Relaxed structures from a DFT study of interstitial O at the metastable form of the coincidence interface of Si-terminated NiSi2(111) with N-terminated TiN(111)

They can include metastable forms and reference structures, such as a clean host or a free molecule. Learned potentials proposed many of the starting structures, and made any amorphous part.

A slab (N48Ni36Si72Ti36), relaxed in r2SCAN with the first 45 atoms held:
192
Lattice="9.52 3.2978 0 -7.616 6.5957 0 0 0 37.06" pbc="T T F"
Ti 0.23 1.734 12.432
Ti 2.212 3.739 12.417
Ti -0.53 4.455 12.404
Ti -3.425 4.989 12.533
Ti -6.394 5.539 12.548
Ti -2.58 2.3 12.554
Ti 7.956 2.834 12.62
Ti 5.018 3.283 12.619
Ti 4.136 5.991 12.556
Ti 1.374 6.605 12.563
Ti -1.523 7.114 12.591
Ti -4.482 7.619 12.559
N 1.815 2.122 13.595
N -0.968 2.896 13.588
N 1.079 4.915 13.586
N 6.617 3.94 13.657
N -1.768 5.422 13.721
N 0.097 7.712 13.653
N -2.883 8.163 13.653
N 0.018 0.171 13.757
N -3.869 3.402 13.806
N 3.673 4.339 13.753
N -4.79 5.954 13.805
N 2.978 7.175 13.816
Si -5.063 4.414 14.689
Si 0.92 1.249 14.901
Si -1.271 4.122 14.89
Si 2.285 4.577 14.89
Si 6.45 4.294 15.331
Si 0.495 7.688 15.328
Si -3.096 7.839 15.33
Ni -3.22 3.271 15.869
Ni -4.995 6.576 15.873
Ni 2.54 6.683 15.871
Ni 0.652 3.313 16.087
Ni 8.339 3.252 16.106
Ni 4.474 3.402 16.109
Ni -1.339 6.583 16.13
Si -1.232 2.18 16.622
Si 2.574 2.246 16.631
Si 0.606 5.511 16.635
Si 6.363 2.216 16.683
Si -3.17 5.428 16.709
Si 4.391 5.565 16.71
Si 2.633 8.836 16.715
N 0.868 8.786 4.425
N 1.007 8.698 5.512
N 4.848 1.68 6.538
N 1.903 2.147 6.508
N -0.965 2.679 6.518
N -3.818 3.321 6.48
N 3.804 4.416 6.476
N 0.916 4.993 6.516
N -1.846 5.531 6.513
N -4.786 6.092 6.532
N 6.715 3.807 6.587
N 2.796 7.22 6.559
Ti 3.499 2.775 7.309
Ti 0.634 3.276 7.292
Ti -2.226 3.857 7.3
Ti -5.074 4.431 7.332
Ti 5.387 4.973 7.31
Ti 2.523 5.504 7.322
Ti -3.138 6.62 7.323
Ti 1.702 0.6 7.527
Ti -0.336 5.954 7.514
Ti -1.346 1.17 7.552
Ti 6.278 2.274 7.577
Ti 1.639 8.212 7.6
N 0.314 1.655 8.812
N -2.533 2.204 8.813
N 5.085 3.284 8.834
N 2.245 3.857 8.8
N -0.618 4.431 8.794
N -3.488 4.949 8.837
N 4.142 6.044 8.841
N 1.278 6.647 8.818
N -4.441 7.68 8.818
N 3.149 8.805 8.832
N 7.942 2.758 8.856
N -1.571 7.16 8.853
Ti 1.896 2.208 10.006
Ti -0.932 2.79 9.998
Ti -3.804 3.298 10.024
Ti 3.828 4.398 10.01
Ti 0.994 4.995 9.996
Ti -1.919 5.526 10.025
Ti -4.773 6.018 10.047
Ti -0.011 0.017 10.072
Ti 6.664 3.85 10.108
Ti 2.88 7.16 10.058
Ti 0.017 7.737 10.109
Ti -2.875 8.207 10.075
N 0.648 3.323 11.185
N -2.222 3.877 11.236
N 1.581 0.55 11.254
N -1.312 1.144 11.28
N 3.511 2.712 11.265
N -5.061 4.393 11.3
N 5.384 4.947 11.298
N 2.578 5.491 11.251
N -0.271 6.091 11.263
N -3.162 6.59 11.297
N 1.593 8.273 11.309
N 6.338 2.208 11.354
Si -3.193 3.298 18.177
Si -5.031 6.576 18.179
Si 2.564 6.649 18.179
Si 0.656 3.311 18.302
Si 8.323 3.319 18.314
Si 4.428 3.359 18.317
Si -1.275 6.564 18.33
Ni -1.29 2.228 19.032
Ni 2.567 2.158 19.029
Ni 6.362 2.22 19.014
Ni 0.686 5.543 19.031
Ni -3.179 5.466 19.079
Ni 4.435 5.553 19.083
Ni 2.596 8.809 19.088
Si 0.64 1.121 19.798
Si -1.237 4.418 19.792
Si 2.551 4.39 19.778
Si 6.345 4.423 19.802
Si -3.147 7.684 19.804
Si 0.661 7.726 19.806
Si -5.063 4.416 19.865
Si -1.263 2.22 21.363
Si 2.57 2.177 21.357
Si 6.362 2.223 21.357
Si -3.167 5.494 21.384
Si 0.668 5.527 21.354
Si 4.453 5.529 21.387
Si 2.566 8.805 21.394
Ni 0.641 1.114 22.14
Ni -1.23 4.431 22.12
Ni 2.557 4.373 22.096
Ni 6.356 4.42 22.142
Ni -3.131 7.691 22.14
Ni 0.635 7.726 22.147
Ni -5.067 4.419 22.206
Si -3.138 3.328 22.914
Si 0.647 3.31 22.905
Si 4.463 3.296 22.91
Si 8.257 3.322 22.933
Si -5.054 6.631 22.939
Si 2.535 6.583 22.876
Si -1.244 6.609 22.965
Si 2.553 4.371 24.439
Si 0.649 1.109 24.496
Si -5.071 4.432 24.513
Si -1.249 4.429 24.473
Si 6.37 4.421 24.485
Si -3.128 7.705 24.496
Si 0.629 7.722 24.493
Ni 2.509 6.554 25.146
Ni -3.138 3.346 25.208
Ni 0.642 3.303 25.214
Ni 4.473 3.303 25.214
Ni 8.26 3.328 25.263
Ni -1.241 6.603 25.311
Ni -5.04 6.652 25.255
Si 4.452 5.526 25.924
Si 2.562 8.775 25.92
Si -1.284 2.215 26.057
Si 2.577 2.235 26.083
Si 6.378 2.226 26.091
Si -3.173 5.54 26.118
Si 0.643 5.489 26.097
Si 0.601 3.241 27.499
Si 2.48 6.531 27.532
Si -3.183 3.392 27.587
Si 4.503 3.364 27.598
Si -1.251 6.618 27.721
Si -5.112 6.747 27.742
Si 8.351 3.352 27.773
Ni 4.443 5.599 28.116
Ni 2.618 8.649 28.1
Ni -1.376 2.302 28.322
Ni 6.397 2.247 28.366
Ni 2.625 2.4 28.364
Ni 0.644 5.433 28.424
Ni -3.216 5.568 28.417
Ni 0.649 1.062 28.904
Si -1.352 4.452 29.137
Si -3.154 7.793 29.093
Si 6.26 4.496 29.157
Si 0.72 7.725 29.189
Si -5.065 4.397 29.327
Si 2.692 4.561 29.286
Si 0.675 3.125 29.96
Si 2.485 9.067 30.338
Si 4.506 5.552 30.547

A slab (N48Ni36OSi72Ti36), relaxed in r2SCAN with the first 45 atoms held:
193
Lattice="9.52 3.2978 0 -7.616 6.5957 0 0 0 37.06" pbc="T T F"
Ti 0.23 1.734 12.432
Ti 2.212 3.739 12.417
Ti -0.53 4.455 12.404
Ti -3.425 4.989 12.533
Ti -6.394 5.539 12.548
Ti -2.58 2.3 12.554
Ti 7.956 2.834 12.62
Ti 5.018 3.283 12.619
Ti 4.136 5.991 12.556
Ti 1.374 6.605 12.563
Ti -1.523 7.114 12.591
Ti -4.482 7.619 12.559
N 1.815 2.122 13.595
N -0.968 2.896 13.588
N 1.079 4.915 13.586
N 6.617 3.94 13.657
N -1.768 5.422 13.721
N 0.097 7.712 13.653
N -2.883 8.163 13.653
N 0.018 0.171 13.757
N -3.869 3.402 13.806
N 3.673 4.339 13.753
N -4.79 5.954 13.805
N 2.978 7.175 13.816
Si -5.063 4.414 14.689
Si 0.92 1.249 14.901
Si -1.271 4.122 14.89
Si 2.285 4.577 14.89
Si 6.45 4.294 15.331
Si 0.495 7.688 15.328
Si -3.096 7.839 15.33
Ni -3.22 3.271 15.869
Ni -4.995 6.576 15.873
Ni 2.54 6.683 15.871
Ni 0.652 3.313 16.087
Ni 8.339 3.252 16.106
Ni 4.474 3.402 16.109
Ni -1.339 6.583 16.13
Si -1.232 2.18 16.622
Si 2.574 2.246 16.631
Si 0.606 5.511 16.635
Si 6.363 2.216 16.683
Si -3.17 5.428 16.709
Si 4.391 5.565 16.71
Si 2.633 8.836 16.715
O -2.056 4.782 5.385
N -1.861 5.627 6.322
N 0.011 0.01 6.517
N 4.779 1.659 6.547
N 1.919 2.208 6.506
N -0.91 2.732 6.505
N 6.668 3.856 6.538
N 3.819 4.412 6.517
N 0.935 4.994 6.519
N -4.708 6.067 6.537
N 5.667 6.597 6.527
N 2.869 7.165 6.525
N 0.008 7.721 6.546
Ti -2.211 3.85 7.214
Ti 1.593 0.569 7.326
Ti -1.258 1.101 7.348
Ti 3.501 2.772 7.34
Ti 0.648 3.31 7.323
Ti 2.554 5.513 7.328
Ti 6.359 2.222 7.386
Ti -5.072 4.408 7.36
Ti 5.405 4.952 7.361
Ti -0.258 6.087 7.406
Ti -3.207 6.657 7.42
Ti 1.6 8.262 7.352
N 0.324 1.655 8.835
N -2.547 2.217 8.849
N 2.244 3.853 8.84
N -0.632 4.422 8.815
N 7.935 2.771 8.887
N 5.083 3.301 8.887
N -3.473 4.961 8.86
N -6.344 5.512 8.885
N 4.126 6.056 8.879
N 1.285 6.62 8.857
N -1.569 7.151 8.869
N -4.422 7.687 8.857
Ti 0.005 0.012 10.02
Ti 1.92 2.191 9.983
Ti -0.958 2.774 9.962
Ti -3.808 3.321 10.025
Ti 3.821 4.411 10.018
Ti 0.976 4.969 9.987
Ti -1.896 5.51 9.996
Ti -4.75 6.044 10.048
Ti 2.868 7.167 10.044
Ti 6.654 3.869 10.064
Ti 0.022 7.728 10.084
Ti -2.84 8.244 10.084
N 0.641 3.304 11.178
N -2.216 3.876 11.235
N 1.581 0.55 11.252
N -1.307 1.133 11.266
N 6.357 2.219 11.348
N 3.509 2.711 11.271
N -5.071 4.405 11.297
N 5.387 4.95 11.297
N 2.563 5.499 11.251
N -0.269 6.092 11.26
N -3.146 6.599 11.292
N 1.593 8.28 11.304
Si -3.192 3.295 18.177
Si -5.03 6.573 18.179
Si 2.565 6.646 18.179
Si 0.656 3.307 18.302
Si 8.324 3.316 18.314
Si 4.428 3.355 18.316
Si -1.275 6.561 18.33
Ni -1.289 2.225 19.032
Ni 2.568 2.155 19.029
Ni 6.363 2.217 19.013
Ni 0.687 5.539 19.03
Ni -3.179 5.463 19.08
Ni 4.436 5.549 19.083
Ni 2.596 8.806 19.088
Si 0.641 1.117 19.798
Si -1.237 4.414 19.792
Si 2.552 4.386 19.778
Si 6.345 4.42 19.801
Si -3.147 7.68 19.804
Si 0.662 7.722 19.805
Si -5.062 4.412 19.864
Si -1.262 2.215 21.363
Si 2.571 2.172 21.357
Si 6.363 2.218 21.357
Si -3.166 5.489 21.384
Si 0.669 5.522 21.354
Si 4.454 5.524 21.387
Si 2.567 8.8 21.393
Ni 0.642 1.109 22.139
Ni -1.229 4.426 22.12
Ni 2.558 4.368 22.095
Ni 6.357 4.415 22.141
Ni -3.13 7.686 22.14
Ni 0.636 7.721 22.146
Ni -5.066 4.414 22.205
Si -3.137 3.323 22.913
Si 0.648 3.305 22.905
Si 4.464 3.29 22.909
Si 8.258 3.317 22.933
Si -5.053 6.625 22.939
Si 2.535 6.578 22.875
Si -1.243 6.604 22.964
Si 2.554 4.364 24.439
Si 0.651 1.103 24.496
Si -5.07 4.426 24.513
Si -1.247 4.423 24.473
Si 6.372 4.414 24.484
Si -3.126 7.698 24.496
Si 0.63 7.715 24.492
Ni 2.511 6.548 25.145
Ni -3.137 3.34 25.208
Ni 0.643 3.297 25.214
Ni 4.474 3.296 25.213
Ni 8.261 3.321 25.262
Ni -5.038 6.645 25.254
Ni -1.239 6.596 25.31
Si 4.453 5.519 25.923
Si 2.564 8.768 25.921
Si -1.283 2.208 26.057
Si 2.579 2.228 26.082
Si 6.38 2.219 26.09
Si -3.172 5.533 26.117
Si 0.644 5.483 26.096
Si 0.602 3.233 27.499
Si 2.481 6.524 27.532
Si -3.181 3.384 27.586
Si 4.504 3.357 27.598
Si -1.249 6.61 27.72
Si -5.111 6.739 27.741
Si 8.353 3.344 27.773
Ni 4.444 5.591 28.115
Ni 2.62 8.642 28.101
Ni -1.375 2.294 28.321
Ni 6.398 2.239 28.365
Ni 2.626 2.392 28.363
Ni 0.645 5.426 28.423
Ni -3.215 5.561 28.416
Ni 0.65 1.054 28.903
Si -1.35 4.444 29.136
Si -3.153 7.785 29.092
Si 6.262 4.489 29.156
Si 0.721 7.717 29.188
Si -5.064 4.389 29.325
Si 2.693 4.554 29.286
Si 0.677 3.117 29.96
Si 2.486 9.06 30.339
Si 4.507 5.544 30.546

A slab (N48Ni36OSi72Ti36), relaxed in r2SCAN with the first 45 atoms held:
193
Lattice="9.52 3.2978 0 -7.616 6.5957 0 0 0 37.06" pbc="T T F"
Ti 0.23 1.734 12.432
Ti 2.212 3.739 12.417
Ti -0.53 4.455 12.404
Ti -3.425 4.989 12.533
Ti -6.394 5.539 12.548
Ti -2.58 2.3 12.554
Ti 7.956 2.834 12.62
Ti 5.018 3.283 12.619
Ti 4.136 5.991 12.556
Ti 1.374 6.605 12.563
Ti -1.523 7.114 12.591
Ti -4.482 7.619 12.559
N 1.815 2.122 13.595
N -0.968 2.896 13.588
N 1.079 4.915 13.586
N 6.617 3.94 13.657
N -1.768 5.422 13.721
N 0.097 7.712 13.653
N -2.883 8.163 13.653
N 0.018 0.171 13.757
N -3.869 3.402 13.806
N 3.673 4.339 13.753
N -4.79 5.954 13.805
N 2.978 7.175 13.816
Si -5.063 4.414 14.689
Si 0.92 1.249 14.901
Si -1.271 4.122 14.89
Si 2.285 4.577 14.89
Si 6.45 4.294 15.331
Si 0.495 7.688 15.328
Si -3.096 7.839 15.33
Ni -3.22 3.271 15.869
Ni -4.995 6.576 15.873
Ni 2.54 6.683 15.871
Ni 0.652 3.313 16.087
Ni 8.339 3.252 16.106
Ni 4.474 3.402 16.109
Ni -1.339 6.583 16.13
Si -1.232 2.18 16.622
Si 2.574 2.246 16.631
Si 0.606 5.511 16.635
Si 6.363 2.216 16.683
Si -3.17 5.428 16.709
Si 4.391 5.565 16.71
Si 2.633 8.836 16.715
O 0.642 3.309 3.766
Ti 0.642 3.311 5.385
N 1.961 2.169 6.337
N -1.008 2.739 6.336
N 0.973 5.026 6.335
N 0.003 0.009 6.501
N 4.77 1.661 6.541
N -3.802 3.309 6.537
N 6.668 3.86 6.543
N 3.821 4.409 6.5
N -1.898 5.515 6.497
N -4.752 6.06 6.536
N 2.861 7.16 6.538
N 0.009 7.713 6.543
Ti 1.577 0.642 7.257
Ti -1.223 1.178 7.264
Ti 3.421 2.764 7.263
Ti -2.138 3.836 7.253
Ti -5.07 4.411 7.336
Ti 5.404 4.958 7.341
Ti 2.486 5.457 7.256
Ti -0.273 5.992 7.259
Ti -3.166 6.613 7.335
Ti 1.592 8.257 7.341
Ti 6.354 2.212 7.361
N 3.172 1.112 8.853
N 0.303 1.607 8.886
N -2.527 2.219 8.854
N 7.929 2.753 8.911
N 5.099 3.305 8.91
N 2.287 3.867 8.886
N -0.661 4.454 8.881
N -3.493 4.975 8.905
N 4.15 6.057 8.91
N 1.283 6.6 8.854
N -1.58 7.174 8.906
N 3.171 8.791 8.91
Ti 1.894 2.207 9.891
Ti -0.936 2.774 9.887
Ti 0.972 4.943 9.886
Ti -3.801 3.327 10.03
Ti 3.839 4.411 9.998
Ti -1.911 5.527 9.982
Ti -4.772 6.047 10.031
Ti 2.881 7.146 10.038
Ti 1.903 9.884 9.999
Ti 4.769 1.658 10.055
Ti 6.668 3.858 10.062
Ti 0.013 7.711 10.055
N 1.58 0.559 11.247
N 0.642 3.308 11.162
N -2.207 3.873 11.237
N 2.554 5.495 11.247
N -1.301 1.134 11.268
N 6.355 2.213 11.346
N 3.5 2.712 11.266
N -5.07 4.408 11.297
N 5.393 4.947 11.305
N -0.269 6.083 11.257
N -3.151 6.605 11.295
N 1.589 8.269 11.305
Si -3.192 3.298 18.177
Si -5.031 6.576 18.18
Si 2.565 6.648 18.179
Si 0.656 3.311 18.301
Si 8.323 3.319 18.314
Si 4.427 3.358 18.316
Si -1.276 6.563 18.33
Ni -1.29 2.228 19.032
Ni 2.568 2.158 19.029
Ni 6.362 2.221 19.013
Ni 0.686 5.543 19.03
Ni -3.179 5.466 19.079
Ni 4.435 5.552 19.082
Ni 2.596 8.809 19.087
Si 0.641 1.121 19.798
Si -1.237 4.417 19.792
Si 2.551 4.39 19.778
Si 6.345 4.423 19.801
Si -3.147 7.684 19.804
Si 0.661 7.725 19.805
Si -5.063 4.415 19.864
Si -1.263 2.219 21.363
Si 2.571 2.176 21.357
Si 6.362 2.223 21.356
Si -3.167 5.494 21.384
Si 0.669 5.527 21.354
Si 4.454 5.529 21.387
Si 2.566 8.804 21.393
Ni 0.641 1.114 22.139
Ni -1.23 4.431 22.12
Ni 2.557 4.372 22.095
Ni 6.357 4.42 22.14
Ni -3.131 7.69 22.14
Ni 0.635 7.726 22.146
Ni -5.067 4.419 22.205
Si -3.138 3.328 22.913
Si 0.647 3.309 22.905
Si 4.463 3.295 22.909
Si 8.257 3.322 22.933
Si -5.053 6.63 22.939
Si 2.535 6.582 22.875
Si -1.244 6.608 22.964
Si 2.553 4.37 24.438
Si 0.65 1.108 24.496
Si -5.07 4.431 24.512
Si -1.248 4.428 24.473
Si 6.371 4.42 24.484
Si -3.127 7.703 24.495
Si 0.63 7.721 24.492
Ni 2.51 6.554 25.145
Ni -3.137 3.345 25.208
Ni 0.643 3.302 25.214
Ni 4.473 3.302 25.213
Ni 8.26 3.327 25.262
Ni -1.24 6.602 25.309
Ni -5.039 6.651 25.254
Si 4.452 5.525 25.923
Si 2.563 8.774 25.921
Si -1.283 2.214 26.057
Si 2.578 2.234 26.082
Si 6.379 2.225 26.09
Si -3.172 5.539 26.117
Si 0.644 5.488 26.096
Si 0.601 3.239 27.499
Si 2.481 6.53 27.531
Si -3.182 3.39 27.586
Si 4.503 3.363 27.597
Si -1.25 6.617 27.72
Si -5.112 6.745 27.741
Si 8.352 3.351 27.773
Ni 4.444 5.597 28.115
Ni 2.619 8.647 28.101
Ni -1.375 2.301 28.322
Ni 6.397 2.245 28.365
Ni 2.626 2.399 28.363
Ni 0.645 5.432 28.423
Ni -3.216 5.567 28.416
Ni 0.649 1.06 28.903
Si -1.351 4.451 29.136
Si -3.154 7.791 29.091
Si 6.261 4.495 29.156
Si 0.72 7.723 29.188
Si -5.064 4.395 29.325
Si 2.692 4.56 29.286
Si 0.677 3.123 29.96
Si 2.485 9.066 30.339
Si 4.506 5.55 30.547

A slab (N48Ni36Si72Ti36), relaxed in r2SCAN with the first 45 atoms held:
192
Lattice="9.52 3.2978 0 -7.616 6.5957 0 0 0 37.06" pbc="T T F"
Ti 0.23 1.734 12.432
Ti 2.212 3.739 12.417
Ti -0.53 4.455 12.404
Ti -3.425 4.989 12.533
Ti -6.394 5.539 12.548
Ti -2.58 2.3 12.554
Ti 7.956 2.834 12.62
Ti 5.018 3.283 12.619
Ti 4.136 5.991 12.556
Ti 1.374 6.605 12.563
Ti -1.523 7.114 12.591
Ti -4.482 7.619 12.559
N 1.815 2.122 13.595
N -0.968 2.896 13.588
N 1.079 4.915 13.586
N 6.617 3.94 13.657
N -1.768 5.422 13.721
N 0.097 7.712 13.653
N -2.883 8.163 13.653
N 0.018 0.171 13.757
N -3.869 3.402 13.806
N 3.673 4.339 13.753
N -4.79 5.954 13.805
N 2.978 7.175 13.816
Si -5.063 4.414 14.689
Si 0.92 1.249 14.901
Si -1.271 4.122 14.89
Si 2.285 4.577 14.89
Si 6.45 4.294 15.331
Si 0.495 7.688 15.328
Si -3.096 7.839 15.33
Ni -3.22 3.271 15.869
Ni -4.995 6.576 15.873
Ni 2.54 6.683 15.871
Ni 0.652 3.313 16.087
Ni 8.339 3.252 16.106
Ni 4.474 3.402 16.109
Ni -1.339 6.583 16.13
Si -1.232 2.18 16.622
Si 2.574 2.246 16.631
Si 0.606 5.511 16.635
Si 6.363 2.216 16.683
Si -3.17 5.428 16.709
Si 4.391 5.565 16.71
Si 2.633 8.836 16.715
Ti 0.643 3.309 5.672
N 1.915 2.209 6.364
N -0.946 2.756 6.362
N 0.96 4.961 6.362
N -3.776 3.323 6.546
N 3.835 4.413 6.522
N -1.909 5.522 6.518
N -4.778 6.072 6.546
N 2.864 7.128 6.547
N 1.907 9.887 6.523
N 4.753 1.682 6.552
N 6.697 3.862 6.553
N -0.001 7.685 6.552
Ti 1.564 0.606 7.327
Ti -1.22 1.134 7.334
Ti 3.458 2.783 7.334
Ti -2.159 3.863 7.321
Ti 2.524 5.459 7.326
Ti -0.309 6.011 7.329
Ti 6.355 2.21 7.394
Ti -5.069 4.408 7.368
Ti 5.431 4.965 7.376
Ti -3.186 6.629 7.371
Ti 1.588 8.228 7.376
N 3.169 1.111 8.835
N -2.525 2.22 8.836
N 1.284 6.596 8.836
N 0.303 1.6 8.881
N 7.934 2.757 8.88
N 5.093 3.305 8.88
N 2.293 3.869 8.88
N -0.666 4.457 8.876
N -3.488 4.97 8.876
N -6.348 5.498 8.881
N 4.145 6.054 8.88
N -1.577 7.166 8.875
Ti 1.895 2.212 9.93
Ti -0.932 2.771 9.924
Ti 0.967 4.942 9.923
Ti -3.806 3.321 10.049
Ti 3.836 4.413 10.026
Ti -1.911 5.525 10.01
Ti -4.764 6.048 10.049
Ti 1.905 9.886 10.027
Ti 4.768 1.653 10.073
Ti 6.663 3.861 10.08
Ti 2.877 7.155 10.056
Ti 0.017 7.714 10.075
N 1.581 0.556 11.248
N 0.642 3.308 11.167
N -2.21 3.873 11.238
N 2.556 5.496 11.248
N -1.304 1.133 11.268
N 6.355 2.213 11.346
N 3.503 2.71 11.267
N -5.07 4.408 11.299
N 5.394 4.948 11.306
N -0.268 6.087 11.258
N -3.153 6.606 11.295
N 1.589 8.268 11.306
Si -3.192 3.298 18.177
Si -5.031 6.575 18.18
Si 2.565 6.648 18.179
Si 0.657 3.31 18.302
Si 8.324 3.318 18.314
Si 4.428 3.358 18.317
Si -1.275 6.563 18.331
Ni -1.289 2.228 19.032
Ni 2.568 2.158 19.029
Ni 6.362 2.22 19.013
Ni 0.687 5.542 19.03
Ni -3.179 5.466 19.08
Ni 4.436 5.552 19.083
Ni 2.596 8.809 19.088
Si 0.642 1.121 19.798
Si -1.237 4.417 19.792
Si 2.552 4.389 19.778
Si 6.346 4.423 19.801
Si -3.147 7.684 19.804
Si 0.662 7.725 19.805
Si -5.062 4.415 19.865
Si -1.262 2.219 21.363
Si 2.571 2.176 21.357
Si 6.363 2.222 21.357
Si -3.166 5.493 21.385
Si 0.669 5.526 21.354
Si 4.455 5.529 21.388
Si 2.567 8.804 21.394
Ni 0.642 1.113 22.14
Ni -1.229 4.43 22.12
Ni 2.558 4.372 22.095
Ni 6.357 4.419 22.141
Ni -3.13 7.69 22.141
Ni 0.636 7.725 22.147
Ni -5.066 4.419 22.206
Si -3.137 3.327 22.914
Si 0.648 3.309 22.906
Si 4.464 3.295 22.91
Si 8.258 3.321 22.933
Si -5.052 6.63 22.939
Si 2.536 6.582 22.876
Si -1.243 6.608 22.965
Si 2.554 4.37 24.439
Si 0.651 1.108 24.496
Si -5.069 4.431 24.513
Si -1.247 4.428 24.474
Si 6.372 4.42 24.485
Si -3.126 7.703 24.496
Si 0.63 7.72 24.493
Ni 2.511 6.553 25.146
Ni -3.136 3.345 25.208
Ni 0.644 3.302 25.215
Ni 4.474 3.301 25.214
Ni 8.261 3.326 25.263
Ni -1.239 6.601 25.311
Ni -5.038 6.651 25.255
Si 4.453 5.525 25.924
Si 2.564 8.774 25.921
Si -1.282 2.214 26.058
Si 2.579 2.234 26.084
Si 6.38 2.224 26.091
Si -3.171 5.539 26.119
Si 0.644 5.488 26.097
Si 0.602 3.239 27.5
Si 2.482 6.53 27.532
Si -3.181 3.39 27.587
Si 4.504 3.363 27.599
Si -1.249 6.616 27.721
Si -5.111 6.745 27.742
Si 8.353 3.351 27.773
Ni 4.445 5.598 28.116
Ni 2.62 8.648 28.101
Ni -1.374 2.301 28.323
Ni 6.399 2.245 28.366
Ni 2.627 2.399 28.365
Ni 0.646 5.432 28.424
Ni -3.215 5.567 28.418
Ni 0.65 1.061 28.904
Si -1.349 4.45 29.137
Si -3.153 7.791 29.093
Si 6.263 4.495 29.157
Si 0.722 7.724 29.189
Si -5.064 4.396 29.327
Si 2.694 4.561 29.286
Si 0.678 3.124 29.961
Si 2.486 9.067 30.34
Si 4.509 5.551 30.547
